Relaxed structures: amorphous Al64Nb19Ti17 oxide

A learned potential made each cell by melting and quenching, and DFT then relaxed it at 0 K.

A cell of the glass, with its volume free (Al23Nb7O64Ti6), relaxed in r2SCAN+rVV10:
100
Lattice="10.3774 0 0 0 10.3774 0 0 0 10.3774" pbc="T T T"
O 5.837 9.487 0.018
Nb 3.243 2.642 0.15
Al 6.117 3.558 0.118
O 7.397 7.136 0.172
O 6.34 1.806 0.293
Al 8.464 5.562 0.309
O 2.321 6.888 0.446
O 1.47 1.819 0.474
Ti 0.204 3.307 0.545
O 4.509 3.96 0.761
O 2.098 4.076 0.92
O 7.53 4.127 0.886
O 4.765 6.561 0.952
O 8.558 0.617 1.157
Ti 5.917 7.787 1.248
O 3.879 1.255 1.333
Al 9.563 9.424 1.307
Al 1.713 8.391 1.442
Ti 5.42 0.383 1.456
Ti 3.081 5.585 1.511
O 10.37 7.774 1.455
O 0.849 9.95 1.954
O 8.813 5.643 2.08
O 9.926 3.182 2.169
O 4.848 9.092 2.212
Al 10.211 6.465 2.613
O 8.261 9.165 2.6
Al 8.191 4.074 2.71
O 1.436 5.772 2.826
Al 8.145 0.653 2.883
O 2.669 7.9 2.881
O 6.319 0.683 2.998
O 6.507 7.096 3.04
O 7.857 2.399 3.307
O 3.922 5.618 3.278
Al 0.945 0.113 3.635
O 6.524 4.293 3.589
Al 3.881 8.944 3.712
O 9.675 0.821 3.758
O 1.55 1.897 3.826
Al 5.606 5.748 3.799
Al 7.857 7.985 3.801
Al 10.263 2.535 3.981
Al 2.53 6.46 4.109
O 9.401 7.084 4.055
O 2.73 10.199 4.093
O 4.458 2.061 4.155
O 9.416 4.144 4.389
Nb 6.231 2.354 4.46
Al 2.94 1.512 4.882
O 5.239 8.87 4.896
O 0.586 9.122 4.999
O 2.05 5.351 5.442
O 3.045 7.824 5.372
O 5.338 6.249 5.467
O 8.097 8.679 5.457
O 7.051 0.987 5.599
Al 9.772 7.887 5.566
O 0.147 2.246 5.82
Al 2.062 9.264 5.982
O 5.808 3.351 6.054
Ti 9.213 4.725 6.121
O 7.592 5.426 6.114
O 2.828 2.742 6.304
O 2.975 0.343 6.407
Nb 4.913 7.866 6.44
O 10.009 6.477 6.646
Ti 7.561 10.067 6.784
Nb 2.394 4.484 7.003
O 8.45 3.192 7.066
Nb 6.03 4.836 7.165
O 9.376 0.189 7.262
O 4.108 5.119 7.331
O 5.794 9.452 7.377
Nb 9.888 2.076 7.479
O 1.178 8.871 7.526
O 0.337 4.173 7.553
Al 2.895 1.542 7.731
O 6.066 6.849 7.804
O 3.608 8.038 7.903
O 8.272 8.539 8.038
O 1.237 1.16 8.356
O 1.855 5.867 8.407
Al 9.907 9.056 8.364
Al 10.309 5.761 8.531
O 7.238 0.706 8.561
Al 7.5 7.181 8.748
O 2.843 3.163 8.762
O 6.163 4.058 8.826
O 8.48 5.723 8.813
Al 5.596 0.057 8.882
Nb 2.086 7.686 8.944
O 4.126 1.051 8.954
O 0.126 7.481 9.126
O 9.421 2.369 9.616
O 9.977 9.895 9.917
Al 1.153 0.343 9.965
Al 8.013 1.338 10.05
O 2.172 9.264 10.226
O 10.209 4.978 10.281

A cell of the glass, with its volume free (Al23Nb7O64Ti6), relaxed in r2SCAN+rVV10:
100
Lattice="10.3264 0 0 0 10.3264 0 0 0 10.3264" pbc="T T T"
Al 7.971 9.197 0.079
O 5.443 2.07 0.152
O 9.363 7.948 0.253
Al 5.846 5.234 0.448
O 4.626 6.517 0.674
O 1.197 6.469 0.92
O 6.416 8.682 0.859
Al 9.016 1.419 0.971
O 7.95 2.857 1.032
Al 8.642 6.502 0.979
O 4.355 4.013 1.056
Ti 2.873 5.401 1.087
Al 2.49 0.079 1.289
O 1.133 9.178 1.377
O 4.072 9.541 1.411
O 8.822 10.022 1.65
O 9.355 5.063 1.684
Nb 5.834 2.773 2.038
O 1.762 4.221 1.979
O 6.501 4.635 2.036
O 6.465 0.851 2.324
Ti 9.974 8.708 2.401
O 8.502 7.381 2.541
O 2.274 1.128 2.691
O 9.62 1.707 2.728
O 2.948 6.31 2.705
Ti 5.62 9.429 2.657
Nb 0.818 5.545 2.914
Al 8.129 4.446 3.053
O 4.575 2.41 3.276
O 5.574 7.607 3.397
O 7.353 2.822 3.497
Nb 8.028 0.869 3.588
O 0.666 7.493 3.62
Al 0.784 1.223 3.665
O 7.303 9.36 3.707
O 0.021 9.869 3.824
O 4.427 9.983 3.838
O 9.732 4.664 3.932
Al 4.032 6.911 3.935
Al 7.327 7.459 3.926
Al 3.587 1.228 4.215
O 7.315 5.622 4.208
O 1.698 4.952 4.617
Al 1.416 8.887 4.704
O 4.531 5.407 4.763
O 0.6 2.419 4.935
O 3.085 8.111 4.904
O 2.06 0.376 5.024
O 8.124 1.035 5.377
Al 6.19 4.958 5.363
Al 0.163 4.131 5.483
Al 3.151 4.577 5.528
O 3.295 2.801 5.579
O 8.061 7.714 5.571
Al 4.096 9.386 5.804
O 4.47 0.771 5.867
O 6.056 3.403 6.095
O 8.859 3.71 6.141
Al 1.762 1.979 6.193
O 5.678 8.688 6.175
O 0.613 8.577 6.261
O 0.169 5.699 6.495
Ti 9.604 7.239 6.482
Al 4.964 2.2 6.67
O 6.252 5.985 6.814
Nb 8.21 2.264 7.002
O 1.285 3.636 6.985
O 3.329 5.36 7.141
Nb 6.829 7.867 7.332
O 3.136 9.327 7.381
O 6.449 1.343 7.527
O 1.78 1.124 7.679
O 9.58 1.349 7.728
Al 1.555 8.691 7.744
Al 4.881 5.719 7.903
O 8.668 7.247 7.943
Nb 1.368 5.096 8.227
O 4.109 2.189 8.266
Al 3.277 0.549 8.493
O 1.24 7.057 8.471
O 5.247 7.341 8.569
O 7.846 3.259 8.686
O 7.175 9.129 8.712
Al 0.61 0.972 9.005
O 0.607 9.46 9.033
Ti 6.252 0.848 9.237
O 5.305 4.59 9.151
O 10.232 4.729 9.249
O 4.777 10.06 9.185
O 2.648 4.454 9.571
Al 4.182 3.294 9.683
O 7.875 0.635 10.048
O 2.378 0.835 10.043
Ti 8.732 3.893 10.043
O 2.808 8.208 9.958
O 10.174 2.064 10.187
Al 0.946 8.007 10.208
Nb 4.597 8.31 10.215
O 7.546 5.621 10.26

A cell of the glass, with its volume free (Al23Nb7O64Ti6), relaxed in r2SCAN+rVV10:
100
Lattice="10.5721 0 0 0 10.5721 0 0 0 10.5721" pbc="T T T"
Al 5.864 2.15 0.287
Ti 1.143 7.274 0.312
O 2.94 7.45 0.404
Al 8.117 7.591 0.359
O 9.732 6.753 0.532
O 2.588 0.273 0.554
O 7.194 0.888 0.666
Al 10.175 9.918 0.728
O 3.527 4.807 0.818
Al 4.272 6.419 0.809
O 7.354 6.016 0.948
O 6.917 8.849 0.909
Al 0.419 2.316 0.979
O 6.961 3.5 0.98
O 9.792 3.632 1.055
O 0.978 8.947 1.236
O 4.622 2.258 1.458
O 4.476 9.561 1.526
Al 8.307 3.36 2.056
Al 3.931 3.636 2.146
O 1.241 6.239 2.141
O 5.228 7.031 2.149
Al 7.753 0.343 2.196
Nb 2.705 9.76 2.216
O 9.254 9.963 2.2
O 0.606 1.494 2.504
Al 5.84 8.75 2.508
O 8.438 1.839 2.919
Nb 6.85 5.915 2.881
O 7.8 7.484 2.953
O 2.531 3.509 3.133
O 5.093 4.603 3.116
O 8.115 4.609 3.244
O 2.739 0.509 3.4
O 7.056 9.867 3.376
O 2.326 8.348 3.451
Al 9.903 1.267 3.727
Al 1.894 2.085 3.811
Nb 1.361 6.767 3.831
Al 8.697 8.911 3.783
O 10.352 7.935 4.21
O 4.981 8.79 4.157
Al 4.543 5.26 4.638
O 9.617 10.359 4.638
O 0.24 2.472 4.679
O 2.933 6.028 4.819
O 6.121 6.105 4.807
O 10.549 5.556 4.858
O 8.18 7.92 5.31
O 2.618 1.88 5.455
Al 0.072 3.94 5.616
Ti 5.341 9.424 5.743
Ti 9.812 7.1 5.88
O 6.345 0.348 6.121
O 4.211 4.499 6.197
Al 7.033 6.74 6.178
Al 10.155 10.148 6.29
O 1.257 7.203 6.497
O 9.218 3.619 6.552
O 3.742 9.732 6.599
O 1.293 10.011 6.583
O 1.371 4.386 6.708
Ti 2.687 5.491 6.845
O 8.606 6.034 6.801
O 9.169 0.855 6.933
O 6.558 2.99 6.861
O 6.036 8.048 6.873
Nb 2.779 0.96 6.974
O 9.64 8.71 7.21
Nb 7.477 1.186 7.456
O 6.337 5.505 7.55
Nb 2.17 8.493 7.646
O 4.25 1.964 7.707
Nb 7.912 4.195 7.674
Ti 4.871 3.628 7.804
O 3.573 7.182 7.768
O 1.487 1.686 8.082
O 3.29 4.552 8.525
Ti 5.584 7.345 8.641
Al 8.576 8.829 8.579
O 8.046 2.474 8.717
O 7.421 10.201 8.653
O 2.682 10.178 8.848
O 7.468 7.552 9.136
O 1.157 8.013 9.116
O 5.749 3.524 9.462
O 8.402 4.88 9.47
O 5.085 8.833 9.527
Al 1.679 1.023 9.724
O 5.21 0.71 9.896
O 5.381 6.095 10.007
Al 2.422 4.319 10.069
O 0.973 5.34 10.074
O 9.217 9.012 10.182
Al 3.943 10.098 10.2
Al 6.525 10.091 10.229
Al 6.723 4.813 10.352
O 0.056 0.863 10.529
O 1.781 2.732 10.507
Al 9.845 5.093 10.551

A cell of the glass, with its volume free (Al23Nb7O64Ti6), relaxed in r2SCAN+rVV10:
100
Lattice="10.3108 0 0 0 10.3108 0 0 0 10.3108" pbc="T T T"
Al 1.921 4.906 0.148
O 2.15 8.652 0.075
O 0.373 3.77 0.203
Al 9.563 5.13 0.223
O 3.313 6.267 0.235
O 0.637 6.19 0.595
O 9.843 8.752 0.585
O 3.924 0.844 0.84
Al 5.626 1.19 0.781
Al 2.305 0.145 1.069
O 7.974 2.447 1.156
Al 3.494 2.707 1.208
O 5.302 2.933 1.192
Ti 8.048 9.306 1.241
Al 6.817 4.056 1.388
Ti 0.791 7.866 1.414
O 6.724 0.14 1.628
O 8.405 5.256 1.555
O 2.857 4.358 1.721
O 1.99 1.823 1.841
O 7.17 7.89 2.027
O 5.578 5.577 2.203
Ti 3.51 6.054 2.235
O 1.666 9.431 2.434
O 9.072 10.263 2.596
Al 8.408 1.632 2.676
O 4.335 7.77 2.732
O 1.831 6.728 2.795
O 9.681 7.604 2.882
Al 8.913 6.011 3.079
O 7.041 3.715 3.155
Nb 5.974 7.109 3.213
O 9.866 2.455 3.332
Al 1.302 2.136 3.376
Al 9.215 9.005 3.819
O 7.24 1.293 4.007
O 4.49 2.447 3.951
O 10.111 5.147 3.986
O 3.444 5.437 4.054
O 1.734 3.653 4.213
Al 1.572 5.561 4.151
O 7.571 6.238 4.208
Al 1.784 9.434 4.182
O 2.196 0.888 4.451
Al 3.598 3.806 4.694
Nb 6.543 3.097 4.752
Al 9.985 3.584 4.834
O 7.735 8.846 4.781
O 5.095 9.863 4.876
O 0.183 9.291 4.984
Al 4.184 1.128 5.102
O 2.841 8.445 5.175
Al 6.83 0.069 5.255
O 5.265 4.396 5.421
O 5.571 7.26 5.37
O 8.29 3.192 5.506
O 0.166 1.977 5.679
Al 7.577 7.097 5.818
O 1.577 6.023 5.899
O 5.812 1.589 6.013
O 9.425 7.062 6.095
O 3.076 2.869 6.163
Nb 4.158 8.818 6.405
O 8.319 0.403 6.515
Ti 1.694 1.285 6.52
O 3.354 0.382 6.551
Al 5.285 5.857 6.558
O 10.098 4.225 6.659
Ti 9.571 8.811 6.767
O 7.012 5.728 6.974
Nb 9.088 2.009 7.105
Nb 0.413 5.857 7.316
O 7.743 8.276 7.266
O 0.549 0.075 7.418
O 5.675 9.879 7.499
O 4.273 4.984 7.704
O 4.78 7.399 7.682
Al 5.912 1.377 7.834
O 7.389 2.585 7.764
O 1.429 2.441 7.956
Nb 3.245 3.518 8.029
O 2.813 8.777 8.015
O 0.263 8.037 8.098
O 4.481 2.261 8.305
O 1.713 5.244 8.587
Al 7.451 5.441 8.662
O 9.195 5.565 8.842
Nb 6.544 8.523 8.802
Al 1.293 9.397 8.864
O 9.407 2.005 9.039
Ti 3.633 7.728 9.418
O 6.438 1.258 9.541
O 6.736 6.814 9.464
Al 0.84 2.285 9.674
Al 7.753 2.449 9.679
O 7.811 9.455 9.703
O 7.158 4.152 9.845
O 1.298 0.584 9.94
O 2.702 3.224 9.924
O 4.946 8.74 9.98

A cell of the glass, with its volume free (Al23Nb7O64Ti6), relaxed in r2SCAN+rVV10:
100
Lattice="10.3139 0 0 0 10.3139 0 0 0 10.3139" pbc="T T T"
O 8.752 2.474 0.166
O 6.232 3.848 0.244
O 6.374 7.673 0.325
O 0.11 0.311 0.394
Ti 2.285 6.481 0.36
Ti 6.493 5.77 0.548
O 3.2 4.602 0.714
O 0.526 5.683 0.745
Al 3.904 0.722 0.867
Nb 7.024 2.14 0.855
O 8.207 5.49 1.018
O 8.855 8.446 1.082
O 3.947 6.918 1.211
O 1.363 8.234 1.183
Al 4.934 8.449 1.152
O 5.498 1.231 1.463
Nb 2.265 3.058 1.641
Ti 9.343 9.983 1.702
O 2.469 1.301 1.864
O 3.709 9.548 2.09
O 7.989 0.816 2.171
O 5.867 5.509 2.252
Al 4.002 5.403 2.379
Al 0.35 5.357 2.528
O 7.054 3.243 2.557
O 0.631 3.494 2.579
O 3.969 3.489 2.756
O 2.141 5.687 2.76
O 5.728 8.614 2.786
Al 1.113 8.229 2.877
Al 7.443 5.064 3.155
O 10.289 6.967 3.251
O 0.108 9.64 3.273
O 9.185 4.734 3.64
Ti 5.536 3.027 3.746
Al 7.625 0.948 3.899
Nb 4.053 9.249 3.956
O 4.145 5.874 4.108
O 7.698 6.708 4.053
O 2.452 8.063 4.083
Al 6.782 8.203 4.133
Al 10.097 3.206 4.24
O 6.004 1.425 4.289
O 7.932 9.569 4.378
O 9.026 1.771 4.506
O 3.512 0.621 4.626
Al 2.401 6.236 4.579
O 6.615 4.355 4.665
O 1.464 2.562 4.77
Al 9.464 6.431 4.779
Al 9.658 9.522 4.895
O 0.824 5.468 5.132
O 5.334 8.589 5.155
O 4.309 3.446 5.419
Nb 2.906 2.12 5.731
Al 4.563 5.257 5.697
O 9.669 8.009 5.753
O 0.149 0.259 6.006
O 9.743 3.395 6.07
Al 7.355 4.939 6.192
O 3.099 6.079 6.285
O 8.85 5.815 6.422
Al 9.42 1.668 6.477
O 5.96 6.035 6.473
O 7.875 0.865 6.867
O 2.608 0.959 7.14
Nb 0.458 4.675 7.11
O 2.297 8.819 7.067
O 1.955 3.525 7.336
O 7.224 3.642 7.325
O 5.069 0.144 7.451
O 0.788 6.548 7.524
Al 9.67 7.579 7.532
Al 0.993 0.02 7.573
Al 2.565 6.988 7.748
Al 5.904 7.085 7.906
O 4.398 3.719 8.019
O 10.271 1.505 8.094
O 4.308 7.738 8.073
O 7.024 8.471 8.099
Nb 6.815 0.229 8.197
Nb 3.588 9.579 8.263
O 10.274 9.049 8.427
Ti 6.06 3.704 8.647
O 9.837 4.48 8.708
O 2.628 5.555 8.981
O 6.177 5.687 8.981
O 8.868 7.02 9.111
O 2.075 0.029 9.243
O 6.367 1.854 9.173
Ti 2.942 3.655 9.175
O 2.181 7.822 9.366
Al 10.25 1.903 9.788
Al 7.861 8.357 9.875
O 7.681 10.155 9.862
Al 9.434 5.602 10.012
Al 1 9.105 9.972
O 4.501 9.647 10.083
O 3.643 2.257 10.176
O 1.265 2.999 10.221

A cell of the glass, with its volume free (Al24Nb6O65Ti7), relaxed in r2SCAN+rVV10:
102
Lattice="10.6185 0 0 0 10.6185 0 0 0 10.6185" pbc="T T T"
O 6.48 1.632 -0.001
Al 7.506 3.051 0.156
O 4.445 5.162 0.199
Ti 0.866 2.814 0.313
O 10.526 4.721 0.278
O 2.73 8.974 0.342
O 3.827 0.475 0.562
O 5.784 9.817 0.946
Ti 2.022 0.088 0.998
O 9.647 7.697 1.041
O 6.76 4.224 1.317
Al 5.363 1.003 1.365
O 0.32 1.371 1.431
O 8.737 2.768 1.431
Al 10.362 6.089 1.398
O 1.998 3.325 1.549
Al 5.01 4.188 1.487
O 1.455 6.481 1.698
Al 7.388 9.72 1.68
O 4.653 2.545 1.935
O 4.338 7.496 2.11
Al 9.367 1.252 2.179
Al 10.252 8.871 2.21
O 9.069 10.145 2.154
O 6.8 0.754 2.494
O 8.991 5.544 2.482
O 1.175 9.563 2.53
Al 8.069 4.028 2.552
O 7.196 8.168 2.578
O 2.603 0.876 2.679
O 3.934 4.801 2.747
Al 3.064 2.592 2.802
Nb 2.961 6.347 2.811
Al 8.311 7.005 3.297
Ti 5.474 7.828 3.503
O 9.864 7.823 3.628
O 8.847 1.622 3.82
O 5.119 9.445 3.945
O 7.232 3.565 4.044
Al 1.736 10.533 3.952
Al 7.019 1.542 4.094
O 1.655 5.766 4.145
O 7.019 6.405 4.36
O 5.25 1.655 4.526
O 2.984 2.977 4.523
O 4.007 6.97 4.505
O 10.132 3.981 4.641
O 0.755 1.276 4.675
Al 9.98 2.256 4.99
Al 4.87 0.022 5.219
O 3.03 0.367 5.181
Al 10.56 8.202 5.237
O 1.437 9.118 5.203
Al 6.861 4.866 5.254
O 6.929 0.22 5.448
Al 4.584 2.963 5.517
O 5.114 4.676 5.465
Nb 0.751 5.052 5.587
O 9.282 9.278 5.713
Al 2.082 1.887 5.799
Al 4.1 6.034 6.004
O 10.542 6.654 6.044
O 9.056 1.925 6.45
O 2.566 5.305 6.537
O 6.182 2.67 6.641
O 1.134 3.301 6.55
O 4.319 9.628 6.614
Al 2.489 9.822 6.553
O 7.781 4.729 6.78
Nb 8.055 10.081 6.794
O 3.517 2.394 6.877
O 1.492 0.648 7.221
O 4.813 6.986 7.25
O 6.91 8.813 7.35
Nb 7.724 2.709 7.52
Ti 2.731 3.805 7.762
Al 5.148 8.679 7.857
O 2.113 8.866 8.006
O 10.035 5.085 8.137
O 4.399 4.411 8.159
O 7.516 0.885 8.263
O 9.602 9.84 8.264
Al 8.239 5.547 8.367
Nb 0.416 0.499 8.854
O 8.645 7.235 8.896
O 5.3 10.071 9.045
O 6.592 5.884 9.088
O 2.514 6.159 9.086
O 7.899 3.72 9.205
Nb 4.79 5.958 9.182
O 10.049 1.924 9.319
O 1.678 3.718 9.28
Ti 0.677 5.396 9.314
Ti 2.135 7.939 9.496
O 4.408 7.909 9.499
Al 6.774 0.112 9.696
O 0.416 7.241 9.67
Ti 9.425 8.53 9.758
O 1.791 1.293 10.09
O 0.43 9.789 10.318
Al 4.412 9.473 10.516
O 7.998 9.669 10.476
